Relaxed point defects in SiS6Tl4C (P-1)

Each is one defect in a periodic cell, named by the atoms that it adds and removes. Nearby atoms may have rearranged, and its site needn't be the most stable one. Unless it was free, the lattice is the bulk crystal's, which may come from another functional.

B in place of one C atom (BC5S36Si6Tl24, charge +1), loosely relaxed in r2SCAN+rVV10:
72
Lattice="9.3509 -1.3197 7.9424 4.853 -11.4648 0.0347 10.0347 2.8195 -7.7182" pbc="T T T"
Tl 12.448 -0.388 -6.45
Si 9.707 2.304 -6.346
S 12.608 -5.018 -6.002
S 9.262 0.285 -6.002
C 11.665 -3.681 -5.552
Tl 15.05 -2.303 -4.774
S 14.68 -8.054 -4.553
Tl 11.496 -8.914 -4.494
Tl 8.663 -3.137 -4.504
Tl 17.949 -8.308 -4.444
S 11.999 -2.721 -4.201
S 9.51 -5.4 -3.374
S 15.915 -4.794 -3.215
Tl 12.714 -5.543 -2.962
S 6.499 -0.059 -3.036
S 12.965 0.488 -3.019
Tl 9.767 0.68 -3.028
S 8.97 -2.622 -1.968
B 9.72 -4.303 -1.918
C 16.059 -3.786 -1.827
S 15.342 -2.23 -1.791
S 12.061 -8.461 -1.561
S 18.388 -7.905 -1.491
Si 11.487 -10.449 -1.22
Si 17.901 -9.926 -1.19
Tl 5.606 -2.59 -1.207
Tl 9.101 -7.554 -1.113
Tl 15.479 -7.1 -1.118
Tl 18.483 -1.555 -1.055
Tl 12.119 -2.12 -1.036
S 3.926 -5.39 -0.568
S 10.666 -4.856 -0.506
S 16.969 -4.355 -0.501
S 9.681 -10.649 -0.022
S 16.125 -10.204 0.045
S 22.567 -9.648 0.115
S 1.47 -0.278 0.144
S 7.96 0.171 0.25
S 14.391 0.675 0.267
S 7.268 -5.602 0.654
S 13.799 -5.088 0.971
Tl 5.967 -8.515 1.304
Tl 8.747 -2.868 1.261
Tl 15.395 -2.168 1.308
Tl 12.503 -7.971 1.37
S 19.632 -4.623 1.383
Tl 19.069 -7.747 1.471
Si 6.15 -0.03 1.454
Si 12.61 0.433 1.524
S 5.645 -2.042 1.774
S 9.114 -7.559 1.923
S 12.177 -1.574 1.905
S 15.737 -7.134 1.968
C 8.235 -6.087 1.977
C 14.996 -5.608 2.048
Tl 11.356 -4.529 3.079
Tl 14.382 -10.739 3.28
S 11.131 -10.416 3.269
S 17.58 -9.952 3.342
S 15.38 -4.494 3.339
S 8.266 -5.098 3.384
S 12.495 -6.985 4.54
Tl 6.137 -1.666 4.733
S 9.385 -1.87 4.797
Tl 12.638 -1.121 4.847
Tl 9.186 -7.709 4.894
Tl 15.694 -7.422 4.98
C 12.486 -6.078 6.003
S 11.722 -4.54 6.078
S 14.803 -10.239 6.262
Tl 11.919 -9.394 6.504
Si 14.324 -12.258 6.612

B in place of one C atom (BC5S36Si6Tl24, atomic moments summing to 0.7 μB), relaxed in r2SCAN+rVV10:
72
Lattice="9.3509 -1.3197 7.9424 4.853 -11.4648 0.0347 10.0347 2.8195 -7.7182" pbc="T T T"
Tl 12.402 -0.503 -6.49
Si 9.774 2.256 -6.366
S 9.303 0.236 -6.063
S 12.619 -5.27 -5.851
C 11.766 -3.791 -5.71
Tl 8.671 -2.782 -4.608
Tl 15.048 -2.206 -4.623
Tl 11.525 -8.767 -4.514
Tl 17.985 -8.299 -4.452
S 14.717 -8.142 -4.544
S 11.923 -2.796 -4.324
S 9.495 -5.354 -3.392
S 15.856 -4.808 -3.15
S 6.57 0.02 -3.068
Tl 9.795 0.609 -3.091
S 13.055 0.492 -3.039
Tl 12.614 -5.425 -2.845
B 9.611 -4.33 -1.892
C 16.002 -3.835 -1.745
S 8.75 -2.737 -1.733
S 12.085 -8.392 -1.568
S 15.205 -2.32 -1.639
S 18.474 -7.92 -1.521
Si 11.555 -10.393 -1.239
Si 17.998 -9.933 -1.197
Tl 9.053 -7.532 -1.154
Tl 5.545 -2.54 -1.249
Tl 15.418 -7.149 -1.116
Tl 11.907 -2.026 -1.105
Tl 18.36 -1.526 -1.075
S 4.041 -5.378 -0.599
S 10.666 -4.847 -0.509
S 16.992 -4.372 -0.457
S 9.74 -10.615 -0.052
S 16.194 -10.191 0.005
S 22.652 -9.691 0.09
S 1.548 -0.299 0.157
S 8.017 0.241 0.255
S 14.466 0.693 0.293
S 7.23 -5.606 0.72
S 13.729 -5.116 0.821
S 20.057 -4.642 0.975
Tl 5.897 -8.473 1.325
Tl 8.793 -2.807 1.327
Tl 12.322 -7.918 1.385
Tl 15.288 -2.321 1.442
Si 6.2 -0.005 1.43
Tl 18.809 -7.532 1.483
Si 12.661 0.433 1.492
S 5.715 -2.022 1.725
S 12.187 -1.577 1.838
S 9.029 -7.629 1.946
S 15.524 -7.171 1.983
C 8.205 -6.124 2.02
C 14.738 -5.651 2.091
Tl 11.457 -4.559 3.106
Tl 14.419 -10.621 3.348
S 11.153 -10.442 3.278
S 17.609 -9.97 3.319
S 8.304 -5.144 3.43
S 14.899 -4.667 3.488
S 12.373 -7.125 4.608
Tl 6.212 -1.671 4.684
S 9.478 -1.85 4.784
Tl 12.684 -1.16 4.792
Tl 9.203 -7.725 4.92
Tl 15.742 -7.275 4.949
C 12.448 -6.157 6.028
S 11.621 -4.655 6.105
S 14.901 -10.24 6.304
Si 14.424 -12.256 6.613
Tl 11.897 -9.443 6.683
